Relaxed crystal structures

Sc4Ru7As6 (Im-3m), relaxed in r2SCAN:
{"group": "Im-3m", "cell": {"a": 8.101}, "sites": [["Sc", "8c", 0.25, 0.25, 0.25], ["Ru", "2a", 0, 0, 0], ["Ru", "12d", 0.25, 0, 0.5], ["As", "12e", 0.3121, 0, 0]]}

Sc4Ir7As6 (Im-3m), relaxed in r2SCAN:
{"group": "Im-3m", "cell": {"a": 8.176}, "sites": [["Sc", "8c", 0.25, 0.25, 0.25], ["Ir", "2a", 0, 0, 0], ["Ir", "12d", 0.25, 0, 0.5], ["As", "12e", 0.3145, 0, 0]]}

Sc4Os7As6 (Im-3m), relaxed in r2SCAN:
{"group": "Im-3m", "cell": {"a": 8.128}, "sites": [["Sc", "8c", 0.25, 0.25, 0.25], ["Os", "2a", 0, 0, 0], ["Os", "12d", 0.25, 0, 0.5], ["As", "12e", 0.3103, 0, 0]]}

Sc4Ru7Si2As4 (I4/mmm), relaxed in r2SCAN:
{"group": "I4/mmm", "cell": {"a": 8.083, "c": 8.028}, "sites": [["Sc", "8f", 0.25, 0.25, 0.25], ["Ru", "2a", 0, 0, 0], ["Ru", "4d", 0, 0.5, 0.25], ["Ru", "8j", 0.2508, 0.5, 0], ["As", "8i", 0.3085, 0, 0], ["Si", "4e", 0, 0, 0.32]]}

Sc2Ti2Ru7As6 (Fmmm), relaxed in r2SCAN:
{"group": "Fmmm", "cell": {"a": 11.311, "b": 11.424, "c": 8.028}, "sites": [["Sc", "8d", 0.25, 0, 0.25], ["Ti", "8c", 0, 0.25, 0.25], ["Ru", "4a", 0, 0, 0], ["Ru", "8f", 0.25, 0.25, 0.25], ["Ru", "16o", 0.3787, 0.1292, 0], ["As", "16o", 0.1546, 0.1561, 0], ["As", "8i", 0, 0, 0.3116]]}

Sc2Hf2Ru7As6 (Fmmm), relaxed in r2SCAN:
{"group": "Fmmm", "cell": {"a": 11.473, "b": 11.447, "c": 8.105}, "sites": [["Sc", "8d", 0.25, 0, 0.25], ["Hf", "8c", 0, 0.25, 0.25], ["Ru", "4a", 0, 0, 0], ["Ru", "8f", 0.25, 0.25, 0.25], ["Ru", "16o", 0.3765, 0.1266, 0], ["As", "16o", 0.1578, 0.1548, 0], ["As", "8i", 0, 0, 0.3127]]}

Sc4ReRu6As6 (Im-3m), relaxed in r2SCAN:
{"group": "Im-3m", "cell": {"a": 8.108}, "sites": [["Sc", "8c", 0.25, 0.25, 0.25], ["Re", "2a", 0, 0, 0], ["Ru", "12d", 0.25, 0, 0.5], ["As", "12e", 0.3115, 0, 0]]}

Sc4Ru7SiAs5 (I4mm), relaxed in r2SCAN:
{"group": "I4mm", "cell": {"a": 8.087, "c": 8.077}, "sites": [["Sc", "8c", 0.2427, 0.2427, 0.25], ["Ru", "2a", 0, 0, 0.0153], ["Ru", "4b", 0, 0.5, 0.2536], ["Ru", "8d", 0.2492, 0, 0.5033], ["As", "8d", 0.3105, 0, 0.0026], ["As", "2a", 0, 0, 0.6939], ["Si", "2a", 0, 0, 0.3236]]}

Sc4Ru7Ge2As4 (Fmm2), relaxed in r2SCAN:
{"group": "Fmm2", "cell": {"a": 8.083, "b": 11.467, "c": 11.472}, "sites": [["Sc", "8d", 0.2514, 0, 0.246], ["Sc", "8b", 0.25, 0.25, -0.005], ["Ru", "4a", 0, 0, -0.0115], ["Ru", "8b", 0.25, 0.25, 0.2426], ["Ru", "8c", 0, 0.124, 0.3683], ["Ru", "8c", 0, 0.1255, 0.6178], ["Ge", "8c", 0, 0.1525, 0.1471], ["As", "8c", 0, 0.1578, 0.8363], ["As", "8d", 0.309, 0, -0.0059]]}

Sc4Ru7SiAs5 (P4/nmm), relaxed in r2SCAN:
{"group": "P4/nmm", "origin": 2, "cell": {"a": 8.085, "c": 8.075}, "sites": [["Sc", "4d", 0, 0, 0], ["Sc", "4e", 0, 0, 0.5], ["Ru", "2c", 0.25, 0.25, 0.2571], ["Ru", "2a", 0.75, 0.25, 0], ["Ru", "2b", 0.75, 0.25, 0.5], ["Ru", "8i", 0.25, 0.4992, 0.7487], ["Si", "2c", 0.25, 0.25, 0.5658], ["As", "2c", 0.25, 0.25, 0.937], ["As", "8i", 0.25, 0.5603, 0.2517]]}

Sc4Ru7SiAs5 (Amm2), relaxed in r2SCAN:
{"group": "Amm2", "cell": {"a": 8.087, "b": 11.423, "c": 11.431}, "sites": [["Sc", "4c", 0.2391, 0, 0.243], ["Sc", "4c", 0.2515, 0, 0.7479], ["Sc", "8f", 0.2449, 0.2469, 0.0015], ["Ru", "2a", 0, 0, 0.0082], ["Ru", "2b", 0.5, 0, 0.502], ["Ru", "8f", 0.2491, 0.2492, 0.2496], ["Ru", "4d", 0, 0.1251, 0.3738], ["Ru", "4d", 0, 0.1264, 0.6248], ["Ru", "4e", 0.5, 0.1249, 0.8754], ["Ru", "4e", 0.5, 0.1244, 0.1251], ["Si", "4d", 0, 0.1586, 0.1589], ["As", "4d", 0, 0.1559, 0.8439], ["As", "4c", 0.3102, 0, 0.0003], ["As", "4e", 0.5, 0.1565, 0.6555], ["As", "4e", 0.5, 0.1541, 0.3452], ["As", "4c", 0.1895, 0, 0.4991]]}
